Relaxed surfaces of GdIr3O6 (C2/m)

Miller indices refer to the conventional cell with roughly a = 5.4 Å, b = 9.3 Å, c = 5.3 Å, beta = 109.8°. A slab's termination, or an adsorbate's site, needn't be the most stable one. Unless it was free, the lattice is the bulk crystal's, which may come from another functional.

A (001) slab (6 Gd, 18 Ir and 36 O atoms, net moment 42 μB), relaxed in r2SCAN:
60
Lattice="5.5181 0 0 -0.0306 9.5752 0 0 0 30.0366" pbc="T T F"
Gd 0.407 8.795 8.035
O 5.027 0.847 9.142
O 4.992 7.153 9.114
O 2.308 8.795 9.057
O 2.313 2.431 9.245
O 2.289 5.564 9.211
O 5.059 3.991 9.28
Ir 1.396 0.834 10.101
Ir 4.113 5.564 10.143
Ir 1.36 7.165 10.071
Ir 4.091 8.776 10.096
Ir 4.135 2.424 10.163
Ir 1.38 4 10.166
O 3.197 0.745 11.05
O 3.152 7.217 11.026
O 0.391 8.784 11.042
O 0.5 2.35 11.101
O 3.256 3.989 11.114
O 0.475 5.653 11.077
Gd 5.045 0.828 12.583
Gd 2.306 5.525 12.565
O 1.378 0.779 14.065
O 4.135 2.382 14.07
O 1.379 3.976 14.075
O 4.135 5.57 14.083
O 1.375 7.158 14.074
O 4.122 8.759 14.074
Ir 3.224 0.775 15.013
Ir 0.463 2.372 15.014
Ir 3.218 3.969 15.018
Ir 0.455 5.566 15.023
Ir 3.213 7.164 15.024
Ir 0.444 8.757 15.018
O 5.061 0.781 15.962
O 2.301 2.369 15.953
O 5.058 3.963 15.962
O 2.302 5.556 15.966
O 5.059 7.16 15.972
O 2.284 8.755 15.963
Gd 4.13 2.414 17.471
Gd 1.392 7.111 17.453
O 3.18 3.95 18.922
O 0.418 5.588 18.936
O 3.284 0.722 19.011
O 0.443 2.286 18.96
O 3.24 7.193 18.987
O 0.496 8.73 18.994
Ir 2.323 2.374 19.894
Ir 5.056 3.938 19.871
Ir 2.301 5.514 19.874
Ir 5.04 7.104 19.936
Ir 2.314 8.738 19.94
Ir 5.076 0.773 19.966
O 4.147 2.375 20.826
O 1.377 3.947 20.757
O 4.123 5.508 20.792
O 1.444 0.786 20.922
O 1.409 7.091 20.895
O 4.098 8.718 20.979
Gd 0.48 8.719 22.002

A (001) slab (3 Gd, 9 Ir and 18 O atoms, net moment 20.7 μB), relaxed in r2SCAN with the first 10 atoms held:
30
Lattice="5.5181 0 0 -2.7438 4.7876 0 0 0 28.5402" pbc="T T F"
Gd 2.318 4 12.576
O 4.153 0.814 14.074
O 1.398 2.412 14.072
O -1.359 4.007 14.074
Ir 0.474 0.818 15.018
Ir 3.24 2.413 15.018
Ir 0.483 4.011 15.018
O 2.314 0.823 15.962
O -0.436 2.417 15.962
O 2.325 4.013 15.965
Gd 0.452 0.78 7.749
O 2.301 0.784 9.046
O -0.464 2.387 9.046
O 2.301 3.971 9.047
Ir 4.132 0.791 10.016
Ir 1.38 2.382 10.012
Ir -1.368 3.978 10.016
O 0.454 0.784 10.962
O 3.212 2.4 10.964
O 0.485 3.98 10.964
Gd 1.407 2.427 17.57
O 0.471 0.812 18.956
O 3.265 2.424 18.956
O 0.479 4.038 18.956
Ir 2.323 0.827 19.919
Ir -0.438 2.427 19.919
Ir 2.333 4.027 19.918
O 1.407 2.429 20.743
O 4.161 0.832 20.783
O -1.347 4.024 20.783

A (131) slab (5 Gd, 15 Ir and 30 O atoms, net moment 35 μB), relaxed in r2SCAN:
50
Lattice="6.8963 0 0 2.4523 8.4816 0 0 0 24.5437" pbc="T T F"
O 5.918 0.395 7.613
O 4.451 3.221 7.711
O 2.941 6.089 7.683
Ir 4.112 1.252 7.885
Ir 2.62 4.104 7.914
Ir 8.012 6.889 7.895
O 2.169 2.033 8.041
O 6.046 7.69 8.029
Gd 3.624 8.253 7.988
O 7.624 4.893 8.087
O 3.711 1.043 9.85
O 2.254 3.882 9.87
O 7.65 6.735 9.856
Gd 4.615 3.325 9.956
Ir 1.846 1.878 10.071
Ir 7.291 4.719 10.073
Ir 5.771 7.528 10.056
O 5.387 5.516 10.244
O 3.879 8.341 10.243
O 6.876 2.711 10.251
O 1.518 1.697 12.127
O 5.465 7.359 12.113
O 6.932 4.535 12.152
Ir 6.517 2.509 12.272
Ir 5.038 5.336 12.27
Gd 7.743 6.749 12.272
Ir 3.552 8.163 12.273
O 6.102 0.482 12.392
O 4.619 3.32 12.417
O 3.125 6.14 12.43
O 6.157 2.306 14.293
O 4.711 5.158 14.301
O 3.203 7.983 14.299
Ir 5.743 0.298 14.471
Ir 4.291 3.139 14.473
Ir 2.818 5.97 14.487
Gd 1.522 1.693 14.588
O 3.883 1.135 14.673
O 2.426 3.975 14.694
O 7.836 6.764 14.687
O 5.41 0.124 16.457
O 3.968 2.984 16.503
O 2.544 5.809 16.515
Ir 3.517 0.913 16.63
Gd 4.966 5.246 16.556
Ir 7.474 6.61 16.648
Ir 2.025 3.765 16.659
O 1.686 1.797 16.833
O 7.116 4.623 16.931
O 5.648 7.409 16.861

A (10-1) slab (5 Gd, 15 Ir and 30 O atoms, net moment 35 μB), relaxed in r2SCAN:
50
Lattice="6.1361 0 0 0 9.5488 0 0 0 24.5244" pbc="T T F"
O 1.293 3.228 7.63
O 1.293 6.321 7.63
O 1.281 0 7.706
Ir 0.07 1.585 7.891
Ir 0.056 4.774 7.892
Ir 0.07 7.964 7.891
O 4.811 3.208 8.031
Gd 2.918 4.774 7.967
O 4.811 6.341 8.031
O 4.919 0 8.071
O 5.783 1.619 9.851
O 5.742 4.774 9.853
O 5.783 7.93 9.851
Gd 1.483 0 9.966
Ir 4.528 0 10.068
Ir 4.472 3.178 10.054
Ir 4.472 6.37 10.054
O 3.212 1.577 10.241
O 3.149 4.774 10.233
O 3.212 7.972 10.241
O 4.096 0 12.145
O 4.111 3.191 12.111
O 4.111 6.358 12.111
Ir 2.788 1.587 12.262
Ir 2.788 4.774 12.262
Gd 5.856 4.774 12.262
Ir 2.788 7.962 12.262
O 1.48 0 12.379
O 1.465 3.191 12.413
O 1.465 6.358 12.413
O 2.365 1.577 14.283
O 2.427 4.774 14.292
O 2.365 7.972 14.283
Ir 1.048 0 14.456
Ir 1.105 3.178 14.47
Ir 1.105 6.37 14.47
Gd 4.093 0 14.558
O 5.929 1.619 14.673
O 5.971 4.774 14.672
O 5.929 7.93 14.673
O 0.657 0 16.453
O 0.765 3.208 16.494
O 0.765 6.341 16.494
Ir 5.507 1.585 16.633
Gd 2.658 4.774 16.558
Ir 5.521 4.774 16.633
Ir 5.507 7.964 16.633
O 4.296 0 16.819
O 4.283 3.228 16.895
O 4.283 6.321 16.895
